Relaxed structures: Mg2La3Au3Sn

In Mg2La3Au3Sn, one Mg atom in 8 was replaced by Zn, Ga or Ag. All runs used one cell of 36 atoms, in which the atoms and the lattice relaxed.

Mg2La3Au3Sn (Amm2), relaxed in PBEsol:
{"group": "Amm2", "cell": {"a": 4.328, "b": 13.095, "c": 7.756}, "sites": [["Au", "2a", 0, 0, 0.602], ["Au", "4e", 0.5, 0.1706, 0.0704], ["La", "2a", 0, 0, 0.0031], ["La", "4d", 0, 0.2037, 0.3733], ["Mg", "4e", 0.5, 0.12, 0.7017], ["Sn", "2b", 0.5, 0, 0.3402]]}

Zn substituting for Mg in Mg2La3Au3Sn (Amm2), 1 in 8, relaxed in r2SCAN:
36
Lattice="8.6845 0 0 4.3423 0.0054 -7.8802 0 13.2321 -0.0092" pbc="T T T"
La 8.715 0.029 -7.873
La 12.996 0.029 -7.873
Au 6.513 2.273 -7.35
Au 6.513 10.974 -7.364
Au 10.856 10.96 -7.362
Au 10.856 2.294 -7.275
Au 4.341 6.599 -7.051
Au 8.686 6.599 -7.051
Mg 6.513 5.028 -6.33
Mg 10.856 5.027 -6.285
Mg 6.513 8.191 -6.329
Mg 10.856 8.187 -6.313
Sn 10.856 0.013 -5.163
Sn 6.513 13.216 -5.215
La 4.341 10.573 -4.957
La 8.685 10.573 -4.957
La 4.381 2.666 -4.909
La 8.645 2.666 -4.909
La 4.346 6.618 -3.921
La 8.681 6.618 -3.921
Au 2.171 4.33 -3.394
Au 6.513 4.351 -3.405
Au 2.171 8.904 -3.418
Au 6.513 8.904 -3.423
Au 4.375 0.031 -3.081
Au 8.652 0.031 -3.081
Mg 2.171 1.571 -2.365
Mg 2.171 11.681 -2.375
Mg 6.513 11.702 -2.373
Zn 6.513 1.619 -2.292
Sn 2.171 6.589 -1.252
Sn 6.513 6.612 -1.236
La 4.386 3.882 -1.025
La 8.64 3.882 -1.025
La 4.343 9.3 -1.019
La 8.684 9.3 -1.019

Zn substituting for Mg in Mg2La3Au3Sn (Amm2), 1 in 8, relaxed in PBEsol:
36
Lattice="8.6336 0 0 4.3168 0.0078 -7.7421 0 13.0566 -0.0131" pbc="T T T"
La 8.665 0.03 -7.734
La 12.919 0.03 -7.734
Au 6.475 2.223 -7.204
Au 10.792 2.24 -7.152
Au 10.792 10.836 -7.21
Au 6.475 10.851 -7.216
Au 4.315 6.513 -6.977
Au 8.635 6.513 -6.977
Mg 6.475 4.95 -6.212
Mg 10.792 4.951 -6.171
Mg 6.475 8.098 -6.208
Mg 10.792 8.095 -6.193
Sn 10.792 0.01 -5.086
Sn 6.475 13.053 -5.136
La 4.32 10.416 -4.863
La 8.631 10.416 -4.863
La 4.351 2.653 -4.824
La 8.599 2.653 -4.824
La 4.322 6.532 -3.859
La 8.628 6.532 -3.859
Au 2.158 4.296 -3.32
Au 6.475 4.303 -3.329
Au 2.158 8.764 -3.337
Au 6.475 8.766 -3.34
Au 4.349 0.035 -3.068
Au 8.602 0.035 -3.068
Mg 2.158 1.566 -2.313
Zn 6.475 1.607 -2.255
Mg 2.158 11.513 -2.324
Mg 6.475 11.536 -2.318
Sn 2.158 6.504 -1.255
Sn 6.475 6.525 -1.242
La 4.361 3.812 -1.009
La 8.589 3.812 -1.009
La 4.317 9.195 -0.997
La 8.634 9.195 -0.997

Ga substituting for Mg in Mg2La3Au3Sn (Amm2), 1 in 8, relaxed in r2SCAN:
36
Lattice="8.674 0 0 4.337 0.0073 -7.8743 0 13.26 -0.0124" pbc="T T T"
La 8.714 0.03 -7.869
La 12.972 0.03 -7.869
Au 6.506 2.278 -7.35
Au 6.506 10.996 -7.361
Au 10.843 10.979 -7.358
Au 10.843 2.314 -7.255
Au 4.339 6.611 -7.046
Au 8.672 6.611 -7.046
Mg 6.506 5.038 -6.326
Mg 10.843 5.042 -6.281
Mg 6.506 8.209 -6.327
Mg 10.843 8.204 -6.307
Sn 6.506 13.248 -5.232
Sn 10.843 0.021 -5.138
La 4.337 10.584 -4.957
La 8.674 10.584 -4.957
La 4.374 2.69 -4.916
La 8.637 2.69 -4.916
La 4.343 6.634 -3.916
La 8.668 6.634 -3.916
Au 2.169 4.341 -3.397
Au 6.506 4.369 -3.406
Au 2.169 8.93 -3.414
Au 6.506 8.926 -3.414
Au 4.382 0.03 -3.093
Au 8.629 0.03 -3.093
Mg 2.169 1.57 -2.365
Mg 2.169 11.71 -2.372
Mg 6.506 11.711 -2.37
Ga 6.506 1.611 -2.293
Sn 2.169 6.604 -1.254
Sn 6.506 6.621 -1.227
La 4.369 3.894 -1.023
La 8.642 3.894 -1.023
La 4.334 9.319 -1.017
La 8.677 9.319 -1.017

Ga substituting for Mg in Mg2La3Au3Sn (Amm2), 1 in 8, relaxed in PBEsol:
36
Lattice="8.6232 0 0 4.3116 0.0086 -7.7406 0 13.0806 -0.0145" pbc="T T T"
La 8.658 0.029 -7.734
La 12.9 0.029 -7.734
Au 6.467 2.23 -7.207
Au 6.467 10.867 -7.219
Au 10.779 10.853 -7.207
Au 10.779 2.254 -7.135
Au 4.312 6.524 -6.974
Au 8.623 6.524 -6.974
Mg 6.467 4.959 -6.208
Mg 10.779 4.963 -6.171
Mg 6.467 8.114 -6.207
Mg 10.779 8.11 -6.19
Sn 6.467 13.078 -5.155
Sn 10.779 0.015 -5.07
La 4.315 10.426 -4.865
La 8.62 10.426 -4.865
La 4.343 2.673 -4.834
La 8.592 2.673 -4.834
La 4.317 6.544 -3.857
La 8.618 6.544 -3.857
Au 2.156 4.304 -3.322
Au 6.467 4.312 -3.327
Au 2.156 8.788 -3.335
Au 6.467 8.785 -3.335
Au 4.357 0.036 -3.075
Au 8.577 0.036 -3.075
Mg 2.156 1.567 -2.314
Ga 6.467 1.606 -2.253
Mg 2.156 11.538 -2.324
Mg 6.467 11.537 -2.316
Sn 2.156 6.517 -1.255
Sn 6.467 6.531 -1.238
La 4.344 3.824 -1.007
La 8.591 3.824 -1.007
La 4.309 9.21 -0.997
La 8.626 9.21 -0.997

Ag substituting for Mg in Mg2La3Au3Sn (Amm2), 1 in 8, relaxed in r2SCAN:
36
Lattice="8.6993 0 0 4.3496 -0.0137 -7.8766 0 13.2637 0.0231" pbc="T T T"
Au 6.524 2.261 -7.334
Au 6.524 10.985 -7.34
Au 10.874 10.975 -7.345
Au 10.874 2.308 -7.196
Au 4.35 6.609 -7.021
Au 8.699 6.609 -7.021
Mg 6.524 5.032 -6.306
Mg 10.874 5.027 -6.26
Mg 6.524 8.199 -6.306
Mg 10.874 8.196 -6.296
Sn 6.524 13.212 -5.18
Sn 10.874 13.253 -5.185
La 4.399 2.634 -4.881
La 8.649 2.634 -4.881
La 4.344 10.573 -4.945
La 8.705 10.573 -4.945
La 4.341 6.626 -3.899
La 8.708 6.626 -3.899
Au 2.175 4.321 -3.38
Au 6.524 4.425 -3.411
Au 2.175 8.908 -3.394
Au 6.524 8.905 -3.406
Au 4.322 13.206 -3.098
Au 8.727 13.206 -3.098
Mg 2.175 1.561 -2.362
Mg 6.524 11.75 -2.358
Ag 6.524 1.677 -2.258
Mg 2.175 11.672 -2.342
Sn 2.175 6.615 -1.224
Sn 6.524 6.638 -1.206
La 4.383 3.919 -0.997
La 8.666 3.919 -0.997
La 4.357 9.326 -0.997
La 8.692 9.326 -0.997
La 4.376 0.03 -0.009
La 8.673 0.03 -0.009

Ag substituting for Mg in Mg2La3Au3Sn (Amm2), 1 in 8, relaxed in PBEsol:
36
Lattice="8.6384 0 0 4.3192 -0.0088 -7.7402 0 13.0969 0.0147" pbc="T T T"
Au 6.479 2.216 -7.192
Au 6.479 10.869 -7.199
Au 10.798 10.859 -7.198
Au 10.798 2.257 -7.078
Au 4.319 6.53 -6.95
Au 8.639 6.53 -6.95
Mg 6.479 4.956 -6.196
Mg 6.479 8.113 -6.192
Mg 10.798 8.112 -6.178
Mg 10.798 4.956 -6.147
Sn 6.479 13.066 -5.102
Sn 10.798 13.084 -5.106
La 4.318 10.424 -4.856
La 8.639 10.424 -4.856
La 4.364 2.629 -4.795
La 8.594 2.629 -4.795
La 4.317 6.546 -3.839
La 8.641 6.546 -3.839
Au 2.16 4.295 -3.304
Au 6.479 4.379 -3.335
Au 2.16 8.776 -3.318
Au 6.479 8.78 -3.328
Au 4.296 13.05 -3.093
Au 8.662 13.05 -3.093
Mg 2.16 1.558 -2.309
Mg 2.16 11.514 -2.297
Mg 6.479 11.595 -2.304
Ag 6.479 1.647 -2.235
Sn 2.16 6.531 -1.231
Sn 6.479 6.556 -1.212
La 4.36 3.847 -0.985
La 8.598 3.847 -0.985
La 4.328 9.225 -0.98
La 8.63 9.225 -0.98
La 4.35 0.032 -0.007
La 8.608 0.032 -0.007
